Relaxed structures: Pm-3m HfRu(100) on Fd-3m C(100)

5 cells of HfRu(100) on 8 of C(100), with [02-1] along [001]; the film is strained by −1.1% and −1.1% in the plane and +0.8% along its normal. The learned potential PET-MAD placed the film on the substrate, for up to three pairs of terminations. DFT then relaxed up to 6 Å on each side of the interface, with the rest of the substrate held and the rest of the film rigid, and the same atoms of each slab alone.

The interface (128 C, 16 H, 20 Hf and 20 Ru atoms), relaxed in r2SCAN+rVV10:
184
Lattice="5.0329 5.0329 0 -5.0329 5.0329 0 0 0 40.96" pbc="T T F"
H -0.246 1.26 6.819
H -2.762 3.776 6.819
H -0.246 3.776 6.819
H 2.271 3.776 6.819
H -2.762 6.293 6.819
H -0.246 6.293 6.819
H 2.271 6.293 6.819
H -0.246 8.809 6.819
H 1.155 1.256 7.584
H -1.362 3.772 7.584
H 1.155 3.772 7.584
H 3.671 3.772 7.584
H -1.362 6.288 7.584
H 1.155 6.288 7.584
H 3.671 6.288 7.584
H 1.154 8.805 7.584
C 0.149 1.259 7.836
C -2.368 3.776 7.836
C 0.149 3.776 7.836
C 2.665 3.776 7.836
C -2.368 6.292 7.836
C 0.148 6.292 7.836
C 2.665 6.292 7.836
C 0.148 8.808 7.836
C -0.005 2.517 8.671
C 2.511 2.517 8.671
C -2.522 5.034 8.671
C -0.005 5.034 8.671
C 2.511 5.034 8.671
C 5.028 5.034 8.671
C -0.005 7.55 8.671
C 2.511 7.55 8.671
C -1.26 2.517 9.57
C 1.257 2.517 9.57
C -3.776 5.033 9.57
C -1.26 5.033 9.57
C 1.256 5.033 9.57
C 3.773 5.033 9.57
C -1.26 7.55 9.57
C 1.256 7.55 9.57
C -1.258 1.258 10.454
C 1.259 1.258 10.454
C -3.774 3.775 10.454
C -1.258 3.775 10.454
C 1.259 3.775 10.454
C 3.775 3.774 10.454
C -1.258 6.291 10.454
C 1.259 6.291 10.454
C 0 1.258 11.342
C -2.517 3.774 11.342
C 0 3.774 11.342
C 2.516 3.774 11.342
C -2.517 6.291 11.342
C 0 6.291 11.342
C 2.516 6.291 11.342
C 0 8.807 11.342
C 0 0 12.227
C -2.517 2.517 12.227
C 0 2.517 12.227
C 2.517 2.517 12.227
C -2.517 5.033 12.227
C 0 5.033 12.227
C 2.517 5.033 12.227
C 0 7.549 12.227
C -1.258 2.517 13.117
C 1.258 2.517 13.117
C -3.775 5.033 13.117
C -1.258 5.033 13.117
C 1.258 5.033 13.117
C 3.775 5.033 13.117
C -1.258 7.549 13.117
C 1.258 7.549 13.117
C -1.258 1.258 14.007
C 1.258 1.258 14.007
C -3.775 3.775 14.007
C -1.258 3.775 14.007
C 1.258 3.775 14.007
C 3.775 3.775 14.007
C -1.258 6.291 14.007
C 1.258 6.291 14.007
C 0 1.258 14.896
C -2.517 3.775 14.896
C 0 3.775 14.896
C 2.517 3.775 14.896
C -2.517 6.291 14.896
C 0 6.291 14.896
C 2.517 6.291 14.896
C 0 8.808 14.896
C 0 0 15.786
C -2.517 2.517 15.786
C 0 2.517 15.786
C 2.517 2.517 15.786
C -2.517 5.033 15.786
C 0 5.033 15.786
C 2.517 5.033 15.786
C 0 7.549 15.786
C -1.258 2.517 16.676
C 1.258 2.517 16.676
C -3.775 5.033 16.676
C -1.258 5.033 16.676
C 1.258 5.033 16.676
C 3.775 5.033 16.676
C -1.258 7.549 16.676
C 1.258 7.549 16.676
C -3.766 3.773 17.564
C -1.268 3.774 17.565
C 1.266 3.77 17.563
C 3.764 3.775 17.567
C -3.766 6.291 17.568
C -1.266 6.297 17.563
C 1.269 6.292 17.565
C 3.765 6.291 17.564
C -0.003 1.258 18.413
C -0.001 3.77 18.407
C 0 6.295 18.407
C 0.001 8.807 18.412
C -2.521 3.774 18.506
C 2.51 3.772 18.507
C -2.51 6.294 18.507
C 2.52 6.29 18.506
C -0.001 5.033 19.242
C 0 0 19.264
C -0.009 2.509 19.266
C 0.008 7.557 19.265
C 2.517 2.517 19.439
C -2.509 5.038 19.424
C 2.508 5.026 19.427
C 2.516 7.549 19.433
C -1.162 5.014 20.236
C 3.849 5.008 20.244
C -3.848 5.058 20.243
C 1.16 5.052 20.236
C -1.184 2.499 20.263
C 1.168 2.53 20.258
C -1.168 7.537 20.259
C 1.182 7.566 20.262
C 0.857 3.819 21.034
C -0.858 6.246 21.035
C -0.94 1.223 21.071
C 0.809 1.282 21.105
C -0.816 3.749 21.095
C 0.815 6.317 21.095
C -0.81 8.784 21.105
C 0.938 8.843 21.07
Hf -0.002 0.001 22.795
Hf 0.904 2.954 23
Hf -2.076 4.103 22.953
Hf 2.073 5.97 22.955
Hf -0.913 7.118 22.999
Ru -1.032 2.047 24.639
Ru 2.979 4.039 24.636
Ru -0.003 5.036 24.615
Ru -2.984 6.033 24.635
Ru 1.025 8.024 24.638
Hf -0.003 0.003 26.194
Hf 0.996 3.019 26.244
Hf -2.018 4.039 26.241
Hf 2.012 6.033 26.241
Hf -1.002 7.053 26.244
Ru -1.011 2.012 27.854
Ru 3.02 4.026 27.854
Ru -0.003 5.036 27.86
Ru -3.026 6.046 27.854
Ru 1.005 8.06 27.854
Hf -0.003 0.003 29.493
Hf 1.003 3.023 29.493
Hf -2.016 4.03 29.493
Hf 2.01 6.043 29.493
Hf -1.01 7.05 29.493
Ru -1.008 2.015 31.04
Ru 3.018 4.028 31.04
Ru -0.001 5.034 31.04
Ru -3.021 6.041 31.04
Ru 1.005 8.054 31.04
Hf 0.001 0.001 32.761
Hf 1.007 3.021 32.761
Hf -2.013 4.028 32.761
Hf 2.014 6.041 32.761
Hf -1.006 7.048 32.761
Ru -1.007 2.013 34.088
Ru 3.019 4.027 34.088
Ru 0 5.033 34.088
Ru -3.02 6.04 34.088
Ru 1.006 8.053 34.088

The strained slab of Pm-3m HfRu(100) alone (20 Hf and 20 Ru atoms), relaxed in r2SCAN+rVV10:
40
Lattice="5.0329 5.0329 0 -5.0329 5.0329 0 0 0 25.6" pbc="T T F"
Hf 0.007 0.024 7.294
Hf 1.013 3.043 7.294
Hf -2.007 4.05 7.294
Hf 2.02 6.062 7.293
Hf -0.999 7.07 7.294
Ru -1.013 2.023 8.798
Ru 3.013 4.036 8.798
Ru -0.007 5.043 8.798
Ru -3.026 6.049 8.798
Ru 1 8.062 8.798
Hf -0.007 0.01 10.524
Hf 0.999 3.03 10.524
Hf -2.021 4.036 10.524
Hf 2.006 6.049 10.524
Hf -1.014 7.056 10.524
Ru -1.014 2.023 12.077
Ru 3.012 4.036 12.077
Ru -0.007 5.043 12.077
Ru -3.027 6.049 12.077
Ru 0.999 8.062 12.077
Hf -0.006 0.012 13.767
Hf 1.001 3.032 13.767
Hf -2.019 4.038 13.767
Hf 2.007 6.051 13.767
Hf -1.013 7.058 13.767
Ru -1.011 2.023 15.314
Ru 3.016 4.036 15.314
Ru -0.004 5.043 15.314
Ru -3.024 6.049 15.314
Ru 1.002 8.062 15.314
Hf -0.002 0.01 17.035
Hf 1.005 3.03 17.035
Hf -2.015 4.036 17.035
Hf 2.011 6.049 17.035
Hf -1.009 7.056 17.035
Ru -1.01 2.022 18.362
Ru 3.017 4.035 18.362
Ru -0.003 5.042 18.362
Ru -3.023 6.048 18.362
Ru 1.003 8.061 18.362

The interface (128 C, 16 H, 20 Hf and 20 Ru atoms), relaxed in r2SCAN+rVV10:
184
Lattice="5.0329 5.0329 0 -5.0329 5.0329 0 0 0 40.96" pbc="T T F"
H -0.246 1.26 6.819
H -2.762 3.776 6.819
H -0.246 3.776 6.819
H 2.271 3.776 6.819
H -2.762 6.293 6.819
H -0.246 6.293 6.819
H 2.271 6.293 6.819
H -0.246 8.809 6.819
H 1.155 1.256 7.584
H -1.362 3.772 7.584
H 1.155 3.772 7.584
H 3.671 3.772 7.584
H -1.362 6.288 7.584
H 1.155 6.288 7.584
H 3.671 6.288 7.584
H 1.154 8.805 7.584
C 0.149 1.259 7.836
C -2.368 3.776 7.836
C 0.149 3.776 7.836
C 2.665 3.776 7.836
C -2.368 6.292 7.836
C 0.148 6.292 7.836
C 2.665 6.292 7.836
C 0.148 8.808 7.836
C -0.005 2.517 8.671
C 2.511 2.517 8.671
C -2.522 5.034 8.671
C -0.005 5.034 8.671
C 2.511 5.034 8.671
C 5.028 5.034 8.671
C -0.005 7.55 8.671
C 2.511 7.55 8.671
C -1.26 2.517 9.57
C 1.257 2.517 9.57
C -3.776 5.033 9.57
C -1.26 5.033 9.57
C 1.256 5.033 9.57
C 3.773 5.033 9.57
C -1.26 7.55 9.57
C 1.256 7.55 9.57
C -1.258 1.258 10.454
C 1.259 1.258 10.454
C -3.774 3.775 10.454
C -1.258 3.775 10.454
C 1.259 3.775 10.454
C 3.775 3.774 10.454
C -1.258 6.291 10.454
C 1.259 6.291 10.454
C 0 1.258 11.342
C -2.517 3.774 11.342
C 0 3.774 11.342
C 2.516 3.774 11.342
C -2.517 6.291 11.342
C 0 6.291 11.342
C 2.516 6.291 11.342
C 0 8.807 11.342
C 0 0 12.227
C -2.517 2.517 12.227
C 0 2.517 12.227
C 2.517 2.517 12.227
C -2.517 5.033 12.227
C 0 5.033 12.227
C 2.517 5.033 12.227
C 0 7.549 12.227
C -1.258 2.517 13.117
C 1.258 2.517 13.117
C -3.775 5.033 13.117
C -1.258 5.033 13.117
C 1.258 5.033 13.117
C 3.775 5.033 13.117
C -1.258 7.549 13.117
C 1.258 7.549 13.117
C -1.258 1.258 14.007
C 1.258 1.258 14.007
C -3.775 3.775 14.007
C -1.258 3.775 14.007
C 1.258 3.775 14.007
C 3.775 3.775 14.007
C -1.258 6.291 14.007
C 1.258 6.291 14.007
C 0 1.258 14.896
C -2.517 3.775 14.896
C 0 3.775 14.896
C 2.517 3.775 14.896
C -2.517 6.291 14.896
C 0 6.291 14.896
C 2.517 6.291 14.896
C 0 8.808 14.896
C 0 0 15.786
C -2.517 2.517 15.786
C 0 2.517 15.786
C 2.517 2.517 15.786
C -2.517 5.033 15.786
C 0 5.033 15.786
C 2.517 5.033 15.786
C 0 7.549 15.786
C -1.258 2.517 16.676
C 1.258 2.517 16.676
C -3.775 5.033 16.676
C -1.258 5.033 16.676
C 1.258 5.033 16.676
C 3.775 5.033 16.676
C -1.258 7.549 16.676
C 1.258 7.549 16.676
C -1.246 1.258 17.559
C 1.245 1.259 17.566
C -3.782 3.783 17.563
C -1.25 3.784 17.569
C 1.255 3.769 17.57
C -1.245 6.29 17.568
C 1.25 6.287 17.553
C -1.249 8.8 17.572
C -2.521 3.789 18.418
C 2.517 3.762 18.43
C -2.521 6.295 18.416
C 2.514 6.286 18.387
C 0.002 1.264 18.503
C 0.006 3.78 18.5
C 0.008 6.287 18.499
C 0.009 8.803 18.495
C 2.534 5.042 19.247
C 2.519 7.537 19.222
C -2.531 5.079 19.294
C -2.516 7.508 19.296
C -0.007 2.541 19.422
C 0.016 5.023 19.424
C 5.023 5.024 19.41
C 0.024 7.544 19.412
C -1.349 2.52 20.209
C 3.704 5.038 20.217
C 1.358 7.538 20.221
C 1.313 2.505 20.303
C -1.304 5.037 20.283
C 1.354 5.034 20.258
C -3.749 5.056 20.284
C -1.286 7.534 20.259
C -3.304 3.769 20.957
C -1.791 3.752 21.014
C 1.787 3.781 21.038
C 3.354 3.777 21.006
C 3.404 6.306 21.037
C -1.391 6.284 21.081
C 1.785 6.311 21.079
C -3.761 6.297 21.18
Ru 0.885 4.994 22.587
Ru -0.205 1.807 22.672
Ru -2.262 6.149 22.812
Ru -3.082 3.168 22.877
Ru 3.79 3.953 22.971
Hf -1.14 4.071 24.218
Hf 2.816 6.01 24.232
Hf 1.848 3.022 24.332
Hf -4.243 5.027 24.327
Hf -0.159 7.096 24.312
Ru -0.184 2.026 25.965
Ru 3.862 4.028 26.022
Ru 0.837 5.038 25.952
Ru -2.175 6.047 25.977
Ru 1.854 8.048 25.976
Hf -1.176 4.029 27.525
Hf 2.853 6.046 27.532
Hf 1.843 3.021 27.56
Hf -4.189 5.035 27.558
Hf -0.16 7.05 27.556
Ru -0.164 2.016 29.2
Ru 3.863 4.029 29.2
Ru 0.843 5.036 29.2
Ru -2.177 6.043 29.2
Ru 1.849 8.056 29.2
Hf 1.851 3.023 30.814
Hf -1.168 4.03 30.814
Hf -4.188 5.036 30.814
Hf 2.858 6.043 30.814
Hf -0.162 7.049 30.814
Ru -0.163 2.014 32.508
Ru 3.864 4.028 32.508
Ru 0.844 5.034 32.508
Ru -2.176 6.041 32.508
Ru 1.851 8.054 32.508
Hf 1.853 3.03 34.081
Hf -1.166 4.037 34.081
Hf -4.186 5.043 34.081
Hf 2.86 6.05 34.081
Hf -0.16 7.056 34.081

The strained slab of Pm-3m HfRu(100) alone (20 Hf and 20 Ru atoms), relaxed in r2SCAN+rVV10:
40
Lattice="5.0329 5.0329 0 -5.0329 5.0329 0 0 0 25.6" pbc="T T F"
Ru -0.061 2.004 7.291
Ru 3.969 4.017 7.291
Ru 0.946 5.026 7.291
Ru -2.071 6.029 7.291
Ru 1.954 8.043 7.292
Hf 1.954 3.011 8.607
Hf -1.065 4.017 8.609
Hf -4.085 5.025 8.608
Hf 2.961 6.03 8.608
Hf -0.059 7.038 8.611
Ru -0.059 2.005 10.335
Ru 3.967 4.018 10.335
Ru 0.947 5.024 10.335
Ru -2.072 6.031 10.335
Ru 1.954 8.044 10.337
Hf 1.954 3.012 11.864
Hf -1.066 4.019 11.864
Hf -4.086 5.026 11.864
Hf 2.96 6.032 11.864
Hf -0.059 7.039 11.865
Ru -0.06 2.006 13.528
Ru 3.966 4.019 13.528
Ru 0.947 5.025 13.528
Ru -2.073 6.032 13.528
Ru 1.953 8.045 13.528
Hf 1.955 3.012 15.142
Hf -1.065 4.019 15.142
Hf -4.084 5.025 15.142
Hf 2.962 6.032 15.142
Hf -0.058 7.039 15.142
Ru -0.059 2.003 16.837
Ru 3.968 4.017 16.837
Ru 0.948 5.023 16.837
Ru -2.072 6.03 16.837
Ru 1.954 8.043 16.837
Hf 1.957 3.019 18.41
Hf -1.062 4.026 18.41
Hf -4.082 5.032 18.41
Hf 2.964 6.039 18.41
Hf -0.056 7.046 18.41
